Relaxed structures: Fm-3m HfN(100) on Pa-3 PdSb2(100)

4 cells of HfN(100) on 1 of PdSb2(100), with [01-1] along [010]; the film is strained by +1.7% and +1.7% in the plane and −0.3% along its normal. The learned potential PET-MAD placed the film on the substrate, for up to three pairs of terminations. DFT then relaxed up to 6 Å on each side of the interface, with the rest of the substrate held and the rest of the film rigid, and the same atoms of each slab alone.

The interface (24 Hf, 24 N, 8 Pd and 16 Sb atoms), relaxed in r2SCAN+rVV10:
72
Lattice="6.4948 0 0 0 6.4948 0 0 0 38.4" pbc="T T F"
Sb 5.55 1.539 6.704
Sb 4.185 4.782 6.7
Pd 3.288 0.562 7.666
Pd 6.447 3.813 7.672
Sb 2.402 2.986 8.073
Sb 0.84 6.236 8.072
Sb 5.604 2.385 9.778
Sb 4.138 5.631 9.773
Pd 0.025 0.019 10.618
Pd 3.223 3.265 10.617
Sb 2.426 0.821 11.413
Sb 0.821 4.068 11.413
Sb 4.048 4.021 13.049
Sb 5.694 0.774 13.05
Pd 6.471 3.198 13.823
Pd 3.272 6.445 13.822
Sb 2.403 2.357 14.612
Sb 0.846 5.604 14.613
Sb 5.633 2.459 16.348
Sb 4.111 5.707 16.348
Pd 0.009 0.084 17.119
Pd 3.24 3.331 17.119
Sb 2.41 0.932 17.743
Sb 0.84 4.18 17.742
Hf 0.06 0.2 20.24
Hf 3.194 3.447 20.239
Hf 3.31 0.192 20.396
N 4.893 1.832 20.415
Hf 6.439 3.44 20.396
N 4.856 5.079 20.415
N 1.576 1.872 20.503
N 1.679 5.118 20.503
N 0.002 0.207 22.493
N 3.253 3.455 22.493
N 3.253 0.218 22.566
N 0.001 3.465 22.566
Hf 1.619 1.835 22.651
Hf 4.88 1.831 22.658
Hf 1.635 5.082 22.651
Hf 4.87 5.079 22.658
Hf 0.005 0.212 24.847
Hf 3.258 0.213 24.846
Hf 3.25 3.459 24.847
Hf 6.492 3.46 24.846
N 1.633 1.835 24.919
N 4.87 1.834 24.918
N 1.623 5.082 24.919
N 4.88 5.082 24.919
N 0.004 0.212 27.114
N 3.252 0.212 27.114
Hf 1.628 1.835 27.114
Hf 4.875 1.835 27.114
N 0.004 3.459 27.114
N 3.252 3.459 27.114
Hf 1.628 5.083 27.114
Hf 4.875 5.083 27.114
Hf 0.007 0.211 29.354
Hf 3.254 0.211 29.354
N 1.632 1.835 29.38
N 4.879 1.835 29.38
Hf 0.007 3.458 29.354
Hf 3.254 3.458 29.354
N 1.632 5.082 29.38
N 4.879 5.082 29.38
Hf 1.633 1.835 31.501
Hf 4.88 1.835 31.501
Hf 1.633 5.082 31.501
Hf 4.88 5.082 31.501
N 0.011 0.211 31.686
N 3.258 0.211 31.686
N 0.011 3.458 31.686
N 3.258 3.458 31.686

The strained slab of Fm-3m HfN(100) alone (24 Hf and 24 N atoms), relaxed in r2SCAN+rVV10:
48
Lattice="6.4948 0 0 0 6.4948 0 0 0 25.6" pbc="T T F"
N 1.626 1.814 7.141
N 4.874 1.814 7.141
N 1.626 5.062 7.141
N 4.874 5.062 7.141
Hf 0.003 0.19 7.315
Hf 3.25 0.19 7.315
Hf 0.003 3.438 7.315
Hf 3.25 3.438 7.315
N 0.003 0.191 9.404
N 3.25 0.191 9.404
N 0.003 3.438 9.404
N 3.25 3.438 9.404
Hf 1.627 1.814 9.481
Hf 4.874 1.814 9.481
Hf 1.627 5.062 9.481
Hf 4.874 5.062 9.481
Hf 0.003 0.191 11.642
Hf 3.251 0.191 11.642
Hf 0.003 3.438 11.642
Hf 3.251 3.439 11.642
N 1.627 1.815 11.731
N 4.874 1.815 11.731
N 1.627 5.062 11.731
N 4.875 5.062 11.731
N 0.003 0.191 13.918
N 3.251 0.191 13.918
Hf 1.627 1.815 13.918
Hf 4.875 1.815 13.918
N 0.003 3.439 13.918
N 3.251 3.439 13.918
Hf 1.627 5.062 13.918
Hf 4.875 5.062 13.918
Hf 0.006 0.19 16.158
Hf 3.253 0.19 16.158
N 1.631 1.814 16.184
N 4.879 1.814 16.184
Hf 0.006 3.438 16.158
Hf 3.253 3.438 16.158
N 1.631 5.062 16.184
N 4.879 5.062 16.184
Hf 1.632 1.814 18.304
Hf 4.88 1.814 18.304
Hf 1.632 5.062 18.304
Hf 4.88 5.062 18.304
N 0.01 0.191 18.49
N 3.258 0.191 18.49
N 0.01 3.438 18.49
N 3.258 3.438 18.49
